Relaxed structures from a DFT study of an adlayer of IrCp on Ir(111)

They can include metastable forms and reference structures, such as a clean host or a free molecule. Learned potentials proposed many of the starting structures, and made any amorphous part.

A slab (C5H5Ir97), relaxed in rev-vdW-DF2 with the first 64 atoms held:
107
Lattice="10.9144 0 0 -5.4572 9.4522 0 0 0 30" pbc="T T F"
Ir 1.364 0.788 6
Ir 4.093 0.788 6
Ir 6.822 0.788 6
Ir 9.55 0.788 6
Ir 0 3.151 6
Ir 2.729 3.151 6
Ir 5.457 3.151 6
Ir 8.186 3.151 6
Ir -1.364 5.514 6
Ir 1.364 5.514 6
Ir 4.093 5.514 6
Ir 6.822 5.514 6
Ir -2.729 7.877 6
Ir 0 7.877 6
Ir 2.729 7.877 6
Ir 5.457 7.877 6
Ir 0 0 8.228
Ir 2.729 0 8.228
Ir 5.457 0 8.228
Ir 8.186 0 8.228
Ir -1.364 2.363 8.228
Ir 1.364 2.363 8.228
Ir 4.093 2.363 8.228
Ir 6.822 2.363 8.228
Ir -2.729 4.726 8.228
Ir 0 4.726 8.228
Ir 2.729 4.726 8.228
Ir 5.457 4.726 8.228
Ir -4.093 7.089 8.228
Ir -1.364 7.089 8.228
Ir 1.364 7.089 8.228
Ir 4.093 7.089 8.228
Ir 0 1.575 10.456
Ir 2.729 1.575 10.456
Ir 5.457 1.575 10.456
Ir 8.186 1.575 10.456
Ir -1.364 3.938 10.456
Ir 1.364 3.938 10.456
Ir 4.093 3.938 10.456
Ir 6.822 3.938 10.456
Ir -2.729 6.301 10.456
Ir 0 6.301 10.456
Ir 2.729 6.301 10.456
Ir 5.457 6.301 10.456
Ir -4.093 8.665 10.456
Ir -1.364 8.665 10.456
Ir 1.364 8.665 10.456
Ir 4.093 8.665 10.456
Ir 1.364 0.788 12.684
Ir 4.093 0.788 12.684
Ir 6.822 0.788 12.684
Ir 9.55 0.788 12.684
Ir 0 3.151 12.684
Ir 2.729 3.151 12.684
Ir 5.457 3.151 12.684
Ir 8.186 3.151 12.684
Ir -1.364 5.514 12.684
Ir 1.364 5.514 12.684
Ir 4.093 5.514 12.684
Ir 6.822 5.514 12.684
Ir -2.729 7.877 12.684
Ir 0 7.877 12.684
Ir 2.729 7.877 12.684
Ir 5.457 7.877 12.684
Ir 0.014 0.011 14.919
Ir 2.728 0.009 14.91
Ir -1.349 2.362 14.909
Ir 1.368 2.361 14.904
Ir 4.085 2.359 14.91
Ir 6.825 2.36 14.904
Ir -2.723 4.723 14.899
Ir 0.009 4.713 14.909
Ir 2.726 4.708 14.919
Ir 5.455 4.721 14.897
Ir -4.089 7.093 14.897
Ir -1.36 7.088 14.904
Ir 1.369 7.086 14.896
Ir 4.095 7.088 14.9
Ir 0.007 9.448 14.897
Ir 2.733 9.45 14.896
Ir -0.065 1.53 17.136
Ir 2.83 1.517 17.136
Ir 5.482 1.567 17.087
Ir 8.191 1.564 17.084
Ir 4.132 3.945 17.083
Ir 6.832 3.936 17.087
Ir -1.386 3.951 17.081
Ir 1.371 4.017 17.136
Ir -2.721 6.294 17.087
Ir 0.013 6.303 17.084
Ir 2.743 6.302 17.087
Ir 5.469 6.294 17.084
Ir -4.079 8.627 17.083
Ir -1.345 8.647 17.087
Ir 1.381 8.655 17.087
Ir 4.1 8.652 17.087
Ir 1.399 2.343 19.047
H 0.991 0.069 20.884
C 1.182 1.139 20.916
H 3.431 1.255 20.874
C 2.473 1.767 20.906
H -0.888 2.026 20.876
C 0.188 2.175 20.91
C 2.278 3.189 20.918
C 0.864 3.44 20.912
H 3.061 3.942 20.887
H 0.39 4.418 20.88

A slab (C5H5Ir97), relaxed in rev-vdW-DF2 with the first 64 atoms held:
107
Lattice="10.9144 0 0 -5.4572 9.4522 0 0 0 30" pbc="T T F"
Ir 1.364 0.788 6
Ir 4.093 0.788 6
Ir 6.822 0.788 6
Ir 9.55 0.788 6
Ir 0 3.151 6
Ir 2.729 3.151 6
Ir 5.457 3.151 6
Ir 8.186 3.151 6
Ir -1.364 5.514 6
Ir 1.364 5.514 6
Ir 4.093 5.514 6
Ir 6.822 5.514 6
Ir -2.729 7.877 6
Ir 0 7.877 6
Ir 2.729 7.877 6
Ir 5.457 7.877 6
Ir 0 0 8.228
Ir 2.729 0 8.228
Ir 5.457 0 8.228
Ir 8.186 0 8.228
Ir -1.364 2.363 8.228
Ir 1.364 2.363 8.228
Ir 4.093 2.363 8.228
Ir 6.822 2.363 8.228
Ir -2.729 4.726 8.228
Ir 0 4.726 8.228
Ir 2.729 4.726 8.228
Ir 5.457 4.726 8.228
Ir -4.093 7.089 8.228
Ir -1.364 7.089 8.228
Ir 1.364 7.089 8.228
Ir 4.093 7.089 8.228
Ir 0 1.575 10.456
Ir 2.729 1.575 10.456
Ir 5.457 1.575 10.456
Ir 8.186 1.575 10.456
Ir -1.364 3.938 10.456
Ir 1.364 3.938 10.456
Ir 4.093 3.938 10.456
Ir 6.822 3.938 10.456
Ir -2.729 6.301 10.456
Ir 0 6.301 10.456
Ir 2.729 6.301 10.456
Ir 5.457 6.301 10.456
Ir -4.093 8.665 10.456
Ir -1.364 8.665 10.456
Ir 1.364 8.665 10.456
Ir 4.093 8.665 10.456
Ir 1.364 0.788 12.684
Ir 4.093 0.788 12.684
Ir 6.822 0.788 12.684
Ir 9.55 0.788 12.684
Ir 0 3.151 12.684
Ir 2.729 3.151 12.684
Ir 5.457 3.151 12.684
Ir 8.186 3.151 12.684
Ir -1.364 5.514 12.684
Ir 1.364 5.514 12.684
Ir 4.093 5.514 12.684
Ir 6.822 5.514 12.684
Ir -2.729 7.877 12.684
Ir 0 7.877 12.684
Ir 2.729 7.877 12.684
Ir 5.457 7.877 12.684
Ir 5.468 0.008 14.92
Ir 8.184 0.005 14.92
Ir -1.358 2.363 14.882
Ir 1.366 2.361 14.899
Ir 4.086 2.368 14.878
Ir 6.823 2.351 14.918
Ir 0.004 4.723 14.901
Ir 2.731 4.726 14.901
Ir 5.465 4.718 14.908
Ir 8.187 4.716 14.907
Ir -4.089 7.085 14.898
Ir -1.356 7.09 14.904
Ir 1.369 7.09 14.892
Ir 4.094 7.088 14.902
Ir -2.721 9.449 14.903
Ir -5.455 9.45 14.901
Ir 0.007 1.572 17.075
Ir 2.745 1.569 17.075
Ir -1.353 3.924 17.079
Ir 1.375 3.929 17.083
Ir 4.103 3.925 17.077
Ir 6.832 3.949 17.093
Ir -2.714 6.29 17.087
Ir 0.015 6.293 17.081
Ir 2.736 6.292 17.078
Ir 5.472 6.292 17.086
Ir -1.376 8.641 17.085
Ir 1.386 8.64 17.149
Ir 4.133 8.637 17.09
Ir -4.079 8.654 17.085
Ir 5.435 1.566 17.165
Ir 8.232 1.557 17.156
Ir 6.795 0.903 19.16
H 1.985 8.019 20.814
H -0.557 8.957 20.919
C 1.697 9.061 20.923
C 5.804 0.106 20.977
C 8.05 0.723 21.003
H 9.134 0.677 20.957
C 5.868 1.537 21.049
C 7.258 1.919 21.061
H 5.019 2.215 21.073
H 7.64 2.936 21.09

A slab (C10H10Ir98), relaxed in rev-vdW-DF2 with the first 64 atoms held:
118
Lattice="10.9144 0 0 -5.4572 9.4522 0 0 0 30" pbc="T T F"
Ir 1.364 0.788 6
Ir 4.093 0.788 6
Ir 6.822 0.788 6
Ir 9.55 0.788 6
Ir 0 3.151 6
Ir 2.729 3.151 6
Ir 5.457 3.151 6
Ir 8.186 3.151 6
Ir -1.364 5.514 6
Ir 1.364 5.514 6
Ir 4.093 5.514 6
Ir 6.822 5.514 6
Ir -2.729 7.877 6
Ir 0 7.877 6
Ir 2.729 7.877 6
Ir 5.457 7.877 6
Ir 0 0 8.228
Ir 2.729 0 8.228
Ir 5.457 0 8.228
Ir 8.186 0 8.228
Ir -1.364 2.363 8.228
Ir 1.364 2.363 8.228
Ir 4.093 2.363 8.228
Ir 6.822 2.363 8.228
Ir -2.729 4.726 8.228
Ir 0 4.726 8.228
Ir 2.729 4.726 8.228
Ir 5.457 4.726 8.228
Ir -4.093 7.089 8.228
Ir -1.364 7.089 8.228
Ir 1.364 7.089 8.228
Ir 4.093 7.089 8.228
Ir 0 1.575 10.456
Ir 2.729 1.575 10.456
Ir 5.457 1.575 10.456
Ir 8.186 1.575 10.456
Ir -1.364 3.938 10.456
Ir 1.364 3.938 10.456
Ir 4.093 3.938 10.456
Ir 6.822 3.938 10.456
Ir -2.729 6.301 10.456
Ir 0 6.301 10.456
Ir 2.729 6.301 10.456
Ir 5.457 6.301 10.456
Ir -4.093 8.665 10.456
Ir -1.364 8.665 10.456
Ir 1.364 8.665 10.456
Ir 4.093 8.665 10.456
Ir 1.364 0.788 12.684
Ir 4.093 0.788 12.684
Ir 6.822 0.788 12.684
Ir 9.55 0.788 12.684
Ir 0 3.151 12.684
Ir 2.729 3.151 12.684
Ir 5.457 3.151 12.684
Ir 8.186 3.151 12.684
Ir -1.364 5.514 12.684
Ir 1.364 5.514 12.684
Ir 4.093 5.514 12.684
Ir 6.822 5.514 12.684
Ir -2.729 7.877 12.684
Ir 0 7.877 12.684
Ir 2.729 7.877 12.684
Ir 5.457 7.877 12.684
Ir 8.177 0.003 14.908
Ir 1.374 2.357 14.892
Ir 4.103 2.352 14.903
Ir 6.832 2.364 14.931
Ir 9.546 2.368 14.901
Ir -2.728 4.723 14.9
Ir -0.005 4.731 14.902
Ir 2.734 4.725 14.906
Ir 5.472 4.726 14.901
Ir -4.084 7.077 14.902
Ir -1.356 7.087 14.932
Ir 1.361 7.098 14.904
Ir 4.101 7.083 14.893
Ir -5.453 9.448 14.906
Ir -2.714 9.45 14.902
Ir 0.001 9.449 14.901
Ir 0.019 1.558 17.087
Ir 2.715 1.584 17.081
Ir 5.456 1.633 17.108
Ir 8.223 1.554 17.078
Ir -1.264 3.873 17.125
Ir 1.389 3.927 17.086
Ir 4.103 3.936 17.082
Ir -2.733 6.348 17.121
Ir 0.037 6.278 17.075
Ir 2.745 6.29 17.09
Ir 5.442 6.31 17.083
Ir -4.086 8.657 17.082
Ir 4.111 8.652 17.088
Ir 6.776 3.91 17.161
Ir -1.418 8.628 17.154
Ir 1.447 8.609 17.152
Ir -2.638 4.676 19.082
Ir 0.011 9.447 19.084
H 6.121 2.532 20.293
H -0.765 6.509 20.297
C 5.862 1.529 20.621
C -1.504 5.782 20.622
H 7.862 0.486 20.71
H 3.612 1.612 20.709
H -0.322 3.873 20.706
H -3.419 6.983 20.673
C 6.781 0.448 20.831
C 4.528 1.037 20.825
C -1.275 4.384 20.82
C -2.913 6.029 20.805
C 8.386 3.768 21.143
C 7.372 4.785 21.135
C 0.556 8.726 21.126
C -0.837 9.092 21.121
H 6.313 4.645 21.333
H 0.963 7.736 21.319
H -1.675 8.435 21.326
H 8.237 2.715 21.356

A slab (C10H10Ir98), relaxed in rev-vdW-DF2 with the first 64 atoms held:
118
Lattice="10.9144 0 0 -5.4572 9.4522 0 0 0 30" pbc="T T F"
Ir 1.364 0.788 6
Ir 4.093 0.788 6
Ir 6.822 0.788 6
Ir 9.55 0.788 6
Ir 0 3.151 6
Ir 2.729 3.151 6
Ir 5.457 3.151 6
Ir 8.186 3.151 6
Ir -1.364 5.514 6
Ir 1.364 5.514 6
Ir 4.093 5.514 6
Ir 6.822 5.514 6
Ir -2.729 7.877 6
Ir 0 7.877 6
Ir 2.729 7.877 6
Ir 5.457 7.877 6
Ir 0 0 8.228
Ir 2.729 0 8.228
Ir 5.457 0 8.228
Ir 8.186 0 8.228
Ir -1.364 2.363 8.228
Ir 1.364 2.363 8.228
Ir 4.093 2.363 8.228
Ir 6.822 2.363 8.228
Ir -2.729 4.726 8.228
Ir 0 4.726 8.228
Ir 2.729 4.726 8.228
Ir 5.457 4.726 8.228
Ir -4.093 7.089 8.228
Ir -1.364 7.089 8.228
Ir 1.364 7.089 8.228
Ir 4.093 7.089 8.228
Ir 0 1.575 10.456
Ir 2.729 1.575 10.456
Ir 5.457 1.575 10.456
Ir 8.186 1.575 10.456
Ir -1.364 3.938 10.456
Ir 1.364 3.938 10.456
Ir 4.093 3.938 10.456
Ir 6.822 3.938 10.456
Ir -2.729 6.301 10.456
Ir 0 6.301 10.456
Ir 2.729 6.301 10.456
Ir 5.457 6.301 10.456
Ir -4.093 8.665 10.456
Ir -1.364 8.665 10.456
Ir 1.364 8.665 10.456
Ir 4.093 8.665 10.456
Ir 1.364 0.788 12.684
Ir 4.093 0.788 12.684
Ir 6.822 0.788 12.684
Ir 9.55 0.788 12.684
Ir 0 3.151 12.684
Ir 2.729 3.151 12.684
Ir 5.457 3.151 12.684
Ir 8.186 3.151 12.684
Ir -1.364 5.514 12.684
Ir 1.364 5.514 12.684
Ir 4.093 5.514 12.684
Ir 6.822 5.514 12.684
Ir -2.729 7.877 12.684
Ir 0 7.877 12.684
Ir 2.729 7.877 12.684
Ir 5.457 7.877 12.684
Ir 0 0.001 14.899
Ir 2.724 0.001 14.899
Ir 5.474 0.005 14.909
Ir 8.197 0.016 14.92
Ir 1.357 2.345 14.921
Ir 9.543 2.345 14.923
Ir 4.104 2.358 14.907
Ir 6.831 2.357 14.902
Ir -0.001 4.718 14.891
Ir 2.731 4.724 14.902
Ir 5.465 4.72 14.904
Ir 8.192 4.71 14.908
Ir -4.096 7.095 14.9
Ir -1.358 7.087 14.892
Ir 1.37 7.094 14.892
Ir 4.104 7.105 14.919
Ir 5.396 1.529 17.125
Ir 2.747 1.579 17.08
Ir 1.371 3.94 17.091
Ir -1.323 3.95 17.083
Ir 4.072 3.951 17.08
Ir 6.83 4.019 17.109
Ir -2.707 6.289 17.082
Ir 0.013 6.293 17.087
Ir 2.73 6.294 17.091
Ir 5.463 6.286 17.078
Ir -3.986 8.605 17.108
Ir 1.374 8.622 17.083
Ir 4.037 8.631 17.146
Ir -1.342 8.655 17.082
Ir 0.004 1.635 17.154
Ir 8.193 1.571 17.17
Ir 6.674 2.464 19.093
Ir -5.354 9.374 19.067
H 4.299 3.547 20.438
H 6.596 4.99 20.551
H -3.07 8.357 20.599
C 5.285 3.162 20.689
C 6.499 3.926 20.748
H 5.53 6.938 20.725
C 5.633 8.013 20.835
C -4.062 8.767 20.77
C 1.071 0.704 20.92
H 4.936 0.948 20.916
H 1.772 1.535 20.891
C 5.625 1.788 20.932
H 3.499 8.668 21.034
C 4.55 8.941 20.996
C -0.355 0.811 21.058
C 7.579 3.039 21.063
H -0.909 1.738 21.156
C 7.039 1.713 21.167
H 8.619 3.336 21.167
H 7.593 0.808 21.392

A slab (C10H10Ir98), relaxed in rev-vdW-DF2 with the first 64 atoms held:
118
Lattice="10.9144 0 0 -5.4572 9.4522 0 0 0 30" pbc="T T F"
Ir 1.364 0.788 6
Ir 4.093 0.788 6
Ir 6.822 0.788 6
Ir 9.55 0.788 6
Ir 0 3.151 6
Ir 2.729 3.151 6
Ir 5.457 3.151 6
Ir 8.186 3.151 6
Ir -1.364 5.514 6
Ir 1.364 5.514 6
Ir 4.093 5.514 6
Ir 6.822 5.514 6
Ir -2.729 7.877 6
Ir 0 7.877 6
Ir 2.729 7.877 6
Ir 5.457 7.877 6
Ir 0 0 8.228
Ir 2.729 0 8.228
Ir 5.457 0 8.228
Ir 8.186 0 8.228
Ir -1.364 2.363 8.228
Ir 1.364 2.363 8.228
Ir 4.093 2.363 8.228
Ir 6.822 2.363 8.228
Ir -2.729 4.726 8.228
Ir 0 4.726 8.228
Ir 2.729 4.726 8.228
Ir 5.457 4.726 8.228
Ir -4.093 7.089 8.228
Ir -1.364 7.089 8.228
Ir 1.364 7.089 8.228
Ir 4.093 7.089 8.228
Ir 0 1.575 10.456
Ir 2.729 1.575 10.456
Ir 5.457 1.575 10.456
Ir 8.186 1.575 10.456
Ir -1.364 3.938 10.456
Ir 1.364 3.938 10.456
Ir 4.093 3.938 10.456
Ir 6.822 3.938 10.456
Ir -2.729 6.301 10.456
Ir 0 6.301 10.456
Ir 2.729 6.301 10.456
Ir 5.457 6.301 10.456
Ir -4.093 8.665 10.456
Ir -1.364 8.665 10.456
Ir 1.364 8.665 10.456
Ir 4.093 8.665 10.456
Ir 1.364 0.788 12.684
Ir 4.093 0.788 12.684
Ir 6.822 0.788 12.684
Ir 9.55 0.788 12.684
Ir 0 3.151 12.684
Ir 2.729 3.151 12.684
Ir 5.457 3.151 12.684
Ir 8.186 3.151 12.684
Ir -1.364 5.514 12.684
Ir 1.364 5.514 12.684
Ir 4.093 5.514 12.684
Ir 6.822 5.514 12.684
Ir -2.729 7.877 12.684
Ir 0 7.877 12.684
Ir 2.729 7.877 12.684
Ir 5.457 7.877 12.684
Ir 0.002 0.007 14.901
Ir 2.744 0.008 14.91
Ir 5.46 0.007 14.902
Ir 8.203 0.007 14.908
Ir 1.369 2.361 14.919
Ir 4.092 2.361 14.906
Ir 6.831 2.361 14.918
Ir 9.55 2.36 14.904
Ir 0.004 4.709 14.911
Ir 2.736 4.711 14.902
Ir 5.459 4.707 14.917
Ir 8.19 4.713 14.899
Ir -4.091 7.09 14.902
Ir -1.361 7.093 14.89
Ir 1.368 7.089 14.902
Ir 4.097 7.092 14.891
Ir 0.059 1.526 17.119
Ir 5.528 1.523 17.106
Ir -1.366 4.026 17.127
Ir 1.371 3.961 17.076
Ir 6.829 3.96 17.079
Ir -2.719 6.309 17.082
Ir 0.011 6.306 17.088
Ir 2.742 6.303 17.085
Ir 5.465 6.302 17.09
Ir -1.345 8.628 17.081
Ir 4.112 8.626 17.082
Ir -4.082 8.651 17.087
Ir 1.382 8.651 17.085
Ir 2.689 1.535 17.15
Ir 8.158 1.539 17.157
Ir 4.093 4.007 17.153
Ir 4.129 2.333 19.088
Ir -1.328 2.424 19.088
H 6.665 1.633 20.275
H 1.208 3.108 20.29
H 0.285 0.573 20.649
C 5.667 1.903 20.611
C 0.21 2.832 20.62
H 5.754 4.156 20.714
H -0.846 4.813 20.731
H -0.835 9.361 20.691
C 4.578 0.988 20.814
C -0.284 1.488 20.793
C 5.186 3.236 20.832
C -0.883 3.731 20.834
C 9.241 1.567 21.133
C 3.414 1.76 21.125
C 3.787 3.15 21.139
C 8.872 2.954 21.16
H 8.587 0.72 21.328
H 2.428 1.359 21.335
H 3.132 3.993 21.343
H 7.887 3.352 21.384

A slab (C10H10Ir98), relaxed in rev-vdW-DF2 with the first 64 atoms held:
118
Lattice="10.9144 0 0 -5.4572 9.4522 0 0 0 30" pbc="T T F"
Ir 1.364 0.788 6
Ir 4.093 0.788 6
Ir 6.822 0.788 6
Ir 9.55 0.788 6
Ir 0 3.151 6
Ir 2.729 3.151 6
Ir 5.457 3.151 6
Ir 8.186 3.151 6
Ir -1.364 5.514 6
Ir 1.364 5.514 6
Ir 4.093 5.514 6
Ir 6.822 5.514 6
Ir -2.729 7.877 6
Ir 0 7.877 6
Ir 2.729 7.877 6
Ir 5.457 7.877 6
Ir 0 0 8.228
Ir 2.729 0 8.228
Ir 5.457 0 8.228
Ir 8.186 0 8.228
Ir -1.364 2.363 8.228
Ir 1.364 2.363 8.228
Ir 4.093 2.363 8.228
Ir 6.822 2.363 8.228
Ir -2.729 4.726 8.228
Ir 0 4.726 8.228
Ir 2.729 4.726 8.228
Ir 5.457 4.726 8.228
Ir -4.093 7.089 8.228
Ir -1.364 7.089 8.228
Ir 1.364 7.089 8.228
Ir 4.093 7.089 8.228
Ir 0 1.575 10.456
Ir 2.729 1.575 10.456
Ir 5.457 1.575 10.456
Ir 8.186 1.575 10.456
Ir -1.364 3.938 10.456
Ir 1.364 3.938 10.456
Ir 4.093 3.938 10.456
Ir 6.822 3.938 10.456
Ir -2.729 6.301 10.456
Ir 0 6.301 10.456
Ir 2.729 6.301 10.456
Ir 5.457 6.301 10.456
Ir -4.093 8.665 10.456
Ir -1.364 8.665 10.456
Ir 1.364 8.665 10.456
Ir 4.093 8.665 10.456
Ir 1.364 0.788 12.684
Ir 4.093 0.788 12.684
Ir 6.822 0.788 12.684
Ir 9.55 0.788 12.684
Ir 0 3.151 12.684
Ir 2.729 3.151 12.684
Ir 5.457 3.151 12.684
Ir 8.186 3.151 12.684
Ir -1.364 5.514 12.684
Ir 1.364 5.514 12.684
Ir 4.093 5.514 12.684
Ir 6.822 5.514 12.684
Ir -2.729 7.877 12.684
Ir 0 7.877 12.684
Ir 2.729 7.877 12.684
Ir 5.457 7.877 12.684
Ir -0.003 0.004 14.899
Ir 5.464 0.004 14.891
Ir 8.197 0.015 14.92
Ir -1.365 2.363 14.9
Ir 1.36 2.363 14.899
Ir 4.111 2.367 14.909
Ir 6.835 2.377 14.922
Ir -0.007 4.709 14.92
Ir 2.739 4.722 14.905
Ir 5.467 4.72 14.903
Ir 8.18 4.708 14.921
Ir -1.365 7.081 14.891
Ir 1.368 7.087 14.904
Ir 4.102 7.082 14.906
Ir 6.827 7.072 14.908
Ir -2.722 9.448 14.892
Ir 0.103 1.515 17.1
Ir 5.469 1.533 17.083
Ir 2.751 1.564 17.082
Ir 1.382 3.941 17.078
Ir 4.027 3.892 17.119
Ir -2.686 6.313 17.083
Ir 0.007 6.303 17.091
Ir 2.708 6.313 17.082
Ir 5.466 6.381 17.12
Ir 4.1 8.647 17.079
Ir -4.072 8.65 17.081
Ir -1.35 8.656 17.086
Ir 1.366 8.658 17.091
Ir 8.136 1.542 17.157
Ir 6.833 3.932 17.162
Ir -1.361 3.999 17.154
Ir -1.245 2.297 19.074
Ir 5.318 4.81 19.086
H 0.77 0.666 20.434
H 1.005 3.361 20.634
H 3.343 6.382 20.596
C -0.032 1.359 20.681
H 3.174 3.676 20.724
C 0.098 2.784 20.787
C 4.078 4.266 20.84
C 4.168 5.698 20.777
H 9.082 0.017 20.861
C 9.508 1.016 20.9
C 5.553 6.052 20.916
H 5.962 7.058 20.869
C -1.204 3.326 21.044
C 5.393 3.737 21.044
C 8.782 2.234 21.125
H 5.637 2.681 21.111
C 6.309 4.845 21.08
H -1.427 4.385 21.15
H 7.385 4.788 21.195
H 7.716 2.305 21.308

A slab (C15H15Ir99), relaxed in rev-vdW-DF2 with the first 64 atoms held:
129
Lattice="10.9144 0 0 -5.4572 9.4522 0 0 0 30" pbc="T T F"
Ir 1.364 0.788 6
Ir 4.093 0.788 6
Ir 6.822 0.788 6
Ir 9.55 0.788 6
Ir 0 3.151 6
Ir 2.729 3.151 6
Ir 5.457 3.151 6
Ir 8.186 3.151 6
Ir -1.364 5.514 6
Ir 1.364 5.514 6
Ir 4.093 5.514 6
Ir 6.822 5.514 6
Ir -2.729 7.877 6
Ir 0 7.877 6
Ir 2.729 7.877 6
Ir 5.457 7.877 6
Ir 0 0 8.228
Ir 2.729 0 8.228
Ir 5.457 0 8.228
Ir 8.186 0 8.228
Ir -1.364 2.363 8.228
Ir 1.364 2.363 8.228
Ir 4.093 2.363 8.228
Ir 6.822 2.363 8.228
Ir -2.729 4.726 8.228
Ir 0 4.726 8.228
Ir 2.729 4.726 8.228
Ir 5.457 4.726 8.228
Ir -4.093 7.089 8.228
Ir -1.364 7.089 8.228
Ir 1.364 7.089 8.228
Ir 4.093 7.089 8.228
Ir 0 1.575 10.456
Ir 2.729 1.575 10.456
Ir 5.457 1.575 10.456
Ir 8.186 1.575 10.456
Ir -1.364 3.938 10.456
Ir 1.364 3.938 10.456
Ir 4.093 3.938 10.456
Ir 6.822 3.938 10.456
Ir -2.729 6.301 10.456
Ir 0 6.301 10.456
Ir 2.729 6.301 10.456
Ir 5.457 6.301 10.456
Ir -4.093 8.665 10.456
Ir -1.364 8.665 10.456
Ir 1.364 8.665 10.456
Ir 4.093 8.665 10.456
Ir 1.364 0.788 12.684
Ir 4.093 0.788 12.684
Ir 6.822 0.788 12.684
Ir 9.55 0.788 12.684
Ir 0 3.151 12.684
Ir 2.729 3.151 12.684
Ir 5.457 3.151 12.684
Ir 8.186 3.151 12.684
Ir -1.364 5.514 12.684
Ir 1.364 5.514 12.684
Ir 4.093 5.514 12.684
Ir 6.822 5.514 12.684
Ir -2.729 7.877 12.684
Ir 0 7.877 12.684
Ir 2.729 7.877 12.684
Ir 5.457 7.877 12.684
Ir 5.472 0 14.92
Ir 8.181 0.002 14.921
Ir -1.363 2.358 14.921
Ir 1.37 2.359 14.887
Ir 4.104 2.364 14.931
Ir 6.827 2.364 14.902
Ir -0.002 4.721 14.9
Ir 2.744 4.725 14.904
Ir 5.47 4.721 14.905
Ir 8.18 4.716 14.906
Ir -1.37 7.077 14.899
Ir 1.374 7.104 14.896
Ir 4.107 7.082 14.901
Ir 6.827 7.072 14.928
Ir -5.455 9.446 14.899
Ir -2.724 9.448 14.894
Ir 0.03 6.314 17.049
Ir 5.434 1.549 17.091
Ir 0.027 1.563 17.083
Ir 2.72 1.563 17.081
Ir 8.223 1.557 17.096
Ir -1.321 3.932 17.109
Ir 1.375 3.925 17.063
Ir 4.079 3.941 17.116
Ir -2.71 6.305 17.138
Ir 2.718 6.316 17.056
Ir 5.459 6.323 17.14
Ir -1.379 8.645 17.061
Ir -4.08 8.669 17.087
Ir 4.122 8.655 17.074
Ir 6.825 3.933 17.201
Ir 1.383 8.659 17.246
Ir 6.812 2.347 19.26
Ir 5.46 4.727 19.323
Ir 8.212 4.667 19.326
C 1.363 9.004 19.353
H 4.601 0.148 19.521
H 2.544 5.407 19.496
H 8.959 0.326 19.729
H 0.325 4.371 19.67
H -0.673 6.885 19.669
C 5.633 0.377 19.795
H 1.388 7.986 19.802
C 7.893 0.477 19.904
C 3.418 5.301 20.139
C -0.551 4.711 20.217
C -1.08 6.038 20.217
H 4.255 7.383 20.164
C 4.312 6.353 20.507
H 3.403 3.107 20.632
C 3.88 4.079 20.736
C 5.958 1.194 20.919
C 7.388 1.236 21.021
C -1.405 3.892 21.012
C -2.266 6.051 21.015
H -1.251 2.833 21.195
H -2.871 6.932 21.207
C 5.316 5.797 21.349
C 5.052 4.396 21.505
C -2.465 4.716 21.525
H 5.244 1.649 21.601
H 7.958 1.702 21.821
H 6.127 6.35 21.81
H 5.618 3.706 22.121
H 7.673 4.396 22.211
